Relaxed surfaces of LaMnSi (P4/nmm)

Miller indices refer to the conventional cell with roughly a = 4.2 Å, c = 7.4 Å. A slab's termination, or an adsorbate's site, needn't be the most stable one. Unless it was free, the lattice is the bulk crystal's, which may come from another functional.

A (001) slab (2 La, 2 Mn and 2 Si atoms), relaxed in RPBE:
6
Lattice="4.1913 0 0 0 4.1913 0 0 0 20.4945" pbc="T T F"
La 3.143 3.143 7.881
Si 1.048 1.048 8.849
Mn 3.143 1.048 10.247
Mn 1.048 3.143 10.247
Si 3.143 3.143 11.646
La 1.048 1.048 12.614

A (001) slab with N added as an adsorbate (4 La, 4 Mn, 1 N and 4 Si atoms, net moment 0.3 μB), relaxed in RPBE with the first 8 atoms held:
13
Lattice="4.1913 4.1913 0 -4.1913 4.1913 0 0 0 20.4945" pbc="T T F"
La -1.048 3.143 6.631
La 3.143 3.143 6.631
Si 1.048 1.048 7.599
Si 1.048 5.239 7.599
Mn -1.048 1.048 8.997
Mn -3.143 3.143 8.997
Mn 1.048 3.143 8.997
Mn -1.048 5.239 8.997
Si -1.014 3.143 10.363
Si 3.142 3.143 10.413
La -2.968 5.055 11.58
La 1.224 5.418 11.578
N -1.648 3.139 12.063
